Relaxed surfaces of In3Te2 (P-3m1)

Miller indices refer to the conventional cell with roughly a = 4.2 Å, c = 10.5 Å. A slab's termination, or an adsorbate's site, needn't be the most stable one. Unless it was free, the lattice is the bulk crystal's, which may come from another functional.

A (0001) slab (3 In and 2 Te atoms), relaxed in RPBE:
5
Lattice="4.2894 0 0 -2.1447 3.7147 0 0 0 21.5581" pbc="T T F"
Te 0 2.476 7.022
In 2.145 1.238 8.551
In 0 0 10.779
In 0 2.476 13.007
Te 2.145 1.238 14.536

A (0001) slab with OH added as an adsorbate (1 H, 9 In, 1 O and 6 Te atoms), relaxed in RPBE with the first 9 atoms held:
17
Lattice="0 7.4294 0 -6.4341 3.7147 0 0 0 21.5581" pbc="T T F"
Te -4.289 2.476 5.772
Te 0 2.476 5.772
Te -2.145 6.191 5.772
In -2.145 1.238 7.301
In -4.289 4.953 7.301
In 0 4.953 7.301
In 0 0 9.529
In -2.145 3.715 9.529
In -4.289 7.429 9.529
O -4.29 3.686 10.919
H -4.29 4.664 10.973
In -6.382 6.968 12.032
In -2.206 6.972 12.033
In -4.293 3.279 13.141
Te -1.944 1.909 13.776
Te -0.209 5.624 13.771
Te -4.294 5.968 13.934

A (0001) slab (9 In and 6 Te atoms), relaxed in RPBE with the first 9 atoms held:
15
Lattice="0 7.4294 0 -6.4341 3.7147 0 0 0 21.5581" pbc="T T F"
Te -4.289 2.476 5.772
Te 0 2.476 5.772
Te -2.145 6.191 5.772
In -2.145 1.238 7.301
In -4.289 4.953 7.301
In 0 4.953 7.301
In 0 0 9.529
In -2.145 3.715 9.529
In -4.289 7.429 9.529
In -4.289 2.685 11.78
In -6.255 6.092 11.777
In -2.324 6.092 11.777
Te -2.143 1.243 13.129
Te -0.001 4.957 13.129
Te -4.289 4.958 13.604
